Relaxed point defects in CuPb3Ru4O14 (R-3m)

Each is one defect in a periodic cell, named by the atoms that it adds and removes. Nearby atoms may have rearranged, and its site needn't be the most stable one. Unless it was free, the lattice is the bulk crystal's, which may come from another functional.

One O vacancy (Cu4O55Pb12Ru16, net moment 12.4 μB), relaxed in r2SCAN:
87
Lattice="0 8.3892 5.8033 7.2653 -4.1946 5.8033 7.2653 4.1946 -5.8033" pbc="T T T"
Cu 3.856 2.136 -2.889
Cu 10.781 2.166 -2.925
Cu 7.344 8.178 -2.889
O 8.717 3.358 -2.569
O 5.889 3.38 -2.537
O 7.283 5.795 -2.537
O 7.292 1.61 -1.077
O 10.801 2.154 -1.062
O 5.038 5.482 -1.068
O 9.518 5.465 -1.077
O 3.812 2.182 -1.026
O 7.283 8.193 -1.026
Pb 9.075 3.151 -0.127
Pb 3.653 0.012 -0.013
Pb 5.502 3.173 -0.022
Pb 7.269 6.234 -0.022
Pb 9.082 9.415 -0.013
O 1.476 0.841 0.965
O 8.73 0.786 0.985
O 13.085 0.836 0.98
O 5.852 0.865 0.995
O 3.624 4.638 0.995
O 10.95 4.632 0.985
O 5.061 7.128 0.995
O 9.443 7.085 0.995
O 7.276 10.886 0.965
O 3.671 0.498 2.437
O 10.909 0.459 2.436
O 4.996 2.924 2.444
O 9.496 2.907 2.38
O 12.323 2.909 2.436
O 7.232 6.797 2.444
O 8.67 9.157 2.437
O 2.214 2.916 2.451
O 5.848 9.21 2.451
Ru 1.849 1.049 2.847
Ru 7.282 10.459 2.847
Ru 7.226 -2.091 2.898
Ru 9.112 0.989 2.873
Ru 12.73 1.041 2.862
Ru 5.478 1.12 2.885
Ru 3.61 4.217 2.89
Ru 10.966 4.2 2.873
Ru 9.035 7.281 2.885
Ru 5.419 7.351 2.89
Ru 12.69 7.373 2.898
O 8.649 -0.802 3.341
O 5.907 -0.746 3.34
O 7.316 1.778 3.3
Cu 8.08 3.725 3.342
O 9.384 5.361 3.3
O 2.193 5.483 3.325
O 12.285 5.496 3.341
O 10.866 7.842 3.34
O 3.614 7.944 3.325
O 4.947 5.534 3.363
O 7.257 -2.53 4.777
O 5.115 1.305 4.776
O 9.457 1.262 4.76
O 3.618 3.778 4.781
O 10.902 3.765 4.76
O 8.693 7.503 4.776
O 1.449 7.553 4.78
O 5.803 7.563 4.781
O 13.086 7.565 4.777
O 7.259 4.199 4.923
Pb 5.463 -1.042 5.763
Pb 9.11 -1.036 5.772
Ru 3.643 2.1 5.783
Ru 10.891 2.102 5.778
Pb 12.718 5.214 5.772
Pb 5.417 5.262 5.762
Ru 7.269 8.381 5.783
Pb 10.9 8.375 5.763
Pb 7.233 2.073 5.94
Pb 9.087 5.285 5.94
O 9.452 2.933 6.804
O 5.067 2.951 6.805
O 3.593 6.316 6.846
O 7.244 6.721 6.805
O 7.293 -0.047 6.885
O 10.953 6.293 6.885
O 7.247 2.62 8.259
O 5.812 5.035 8.276
O 8.621 4.999 8.259
Ru 9.072 3.153 8.706
Ru 7.271 4.192 11.586
